Relaxed structures from a DFT study of these cases:
- the reaction N-H* + butanal → N-(butanal·H)* on β-Si3N4(0001) with 6.0 OH and 6.0 NH per nm²
- the reaction O-H* + butanal → O-(butanal·H)* on β-Si3N4(0001) with 6.0 OH and 6.0 NH per nm²
- butanal adsorbed on β-Si3N4(0001) with 6.0 OH and 6.0 NH per nm²

They can include metastable forms and reference structures, such as a clean host or a free molecule. Learned potentials proposed many of the starting structures, and made any amorphous part.

A slab (C4H44N60O10Si45), relaxed in r2SCAN+rVV10 with the first 60 atoms held:
163
Lattice="13.1581 0 0 -6.5791 11.3953 0 0 0 27.5" pbc="T T F"
H 10.907 0.976 6
H 6.859 1.361 6
H 1.971 1.461 6
H 4.328 4.775 6
H 0.28 5.159 6
H 8.55 5.26 6
H -2.251 8.573 6
H 6.859 8.958 6
H 1.971 9.058 6
H 4.546 1.866 6.36
H -0.657 2.727 6.36
H 9.268 3.005 6.359
H -2.033 5.664 6.36
H 5.922 6.525 6.36
H 2.69 6.803 6.359
H 4.546 9.463 6.36
H -0.657 10.323 6.36
H -3.89 10.602 6.359
N 8.772 0 7.197
Si 10.487 0.212 7.197
Si 7.731 1.378 7.197
Si 1.52 2.207 7.197
N -0.203 2.392 7.197
N 4.609 2.426 7.197
N 8.752 2.779 7.197
N 2.193 3.798 7.197
Si 3.908 4.011 7.197
Si 1.152 5.177 7.197
Si 8.099 6.006 7.197
N -1.97 6.225 7.197
N 6.376 6.19 7.197
N 2.173 6.577 7.197
N -4.386 7.597 7.197
Si -2.672 7.809 7.197
Si 7.731 8.975 7.197
Si 1.52 9.804 7.197
N -0.203 9.989 7.197
N 4.609 10.023 7.197
N -4.406 10.375 7.197
N 4.386 0 8.649
N 10.985 1.02 8.649
N 1.97 1.372 8.649
N 6.782 1.406 8.649
Si 5.059 1.591 8.649
Si -1.152 2.42 8.649
Si 9.251 3.586 8.649
N -2.193 3.798 8.649
N 4.406 4.818 8.649
N 0.203 5.205 8.649
N 8.549 5.171 8.649
Si -1.52 5.39 8.649
Si 5.427 6.218 8.649
Si 2.672 7.384 8.649
N 4.386 7.597 8.649
N -2.173 8.617 8.649
N 1.97 8.969 8.649
N 6.782 9.003 8.649
Si 5.059 9.188 8.649
Si -1.152 10.017 8.649
Si -3.908 11.183 8.649
N 8.769 0.003 10.116
Si 10.489 0.198 10.095
Si 7.734 1.39 10.095
Si 1.512 2.192 10.13
N -0.216 2.387 10.098
N 4.606 2.409 10.095
N 8.756 2.788 10.093
N 2.19 3.791 10.119
Si 3.909 3.998 10.093
Si 1.161 5.188 10.096
Si 8.084 6.015 10.093
N -1.978 6.209 10.086
N 6.362 6.202 10.093
N 2.192 6.587 10.099
N -4.386 7.604 10.117
Si -2.667 7.797 10.094
Si 7.746 9.001 10.096
Si 1.502 9.811 10.092
N -0.222 9.999 10.096
N 4.615 10.008 10.098
N -4.398 10.411 10.148
N 10.988 0.996 11.543
N 6.791 1.43 11.546
Si -1.189 2.416 11.538
Si 9.23 3.606 11.549
N 4.429 4.8 11.533
N 8.507 5.17 11.541
N 0.207 5.26 11.535
Si -1.515 5.382 11.54
N -2.156 8.588 11.541
N 1.951 8.985 11.54
N 6.802 9.007 11.537
N 1.926 1.387 11.645
Si 5.065 1.588 11.556
N 10.943 3.801 11.617
Si 5.423 6.208 11.555
Si 2.673 7.417 11.554
Si 5.084 9.185 11.556
Si -1.178 10.012 11.551
N 4.376 0.005 11.656
N 4.393 7.6 11.657
Si -3.932 11.192 11.675
N -0.224 2.497 12.941
N -2.045 6.211 12.936
N -0.159 10.032 12.949
Si 10.472 0.231 13.012
Si 7.727 1.365 13.007
N 4.546 2.454 12.957
N 8.752 2.739 12.963
Si 3.884 4.039 12.991
Si 1.137 5.223 13
Si 8.115 5.997 13.014
N 6.413 6.209 12.966
N 2.171 6.589 12.974
Si -2.673 7.807 13.006
Si 7.727 8.918 13.003
Si 1.545 9.826 13.003
N 4.56 10.043 12.961
N 8.773 0.012 13.14
Si 1.464 2.333 13.051
N 2.19 3.884 13.058
N 8.783 7.572 13.15
N -4.377 10.266 13.089
H 4.16 1.781 13.622
H 9.525 2.647 13.621
H -0.573 3.172 13.618
H -2.499 5.592 13.604
H 2.946 6.461 13.625
H 6.111 6.928 13.624
H 4.07 9.424 13.609
H -0.45 10.769 13.591
H -1.117 8.899 14.027
H 5.936 9.489 14.117
H 6.02 1.97 14.235
H 5.257 5.194 14.247
H 1.884 8.052 14.23
O 6.664 8.853 14.248
O 10.929 1.09 14.321
O 6.738 1.32 14.309
H 11.852 1.385 14.281
H 8.434 4.22 14.253
O 4.337 4.89 14.31
O 0.175 5.176 14.316
O 8.626 5.169 14.325
H -0.565 5.799 14.251
O -2.005 8.57 14.28
O 2.056 9.006 14.317
C -4.147 10.669 14.53
O 3.593 0.101 14.631
O 1.618 1.819 14.583
H -2.248 10.903 14.817
H -4.973 11.317 14.766
H 2.477 1.723 15.004
H -4.409 8.625 15.366
C -4.119 9.626 15.672
H -3.098 9.528 16.037
H 7.113 10.172 16.459
C -5.016 10.085 16.818
H -4.711 11.087 17.141
H 7.869 8.124 17.691
C -4.959 9.12 17.993
H -3.941 9.028 18.379
H 7.559 9.451 18.812
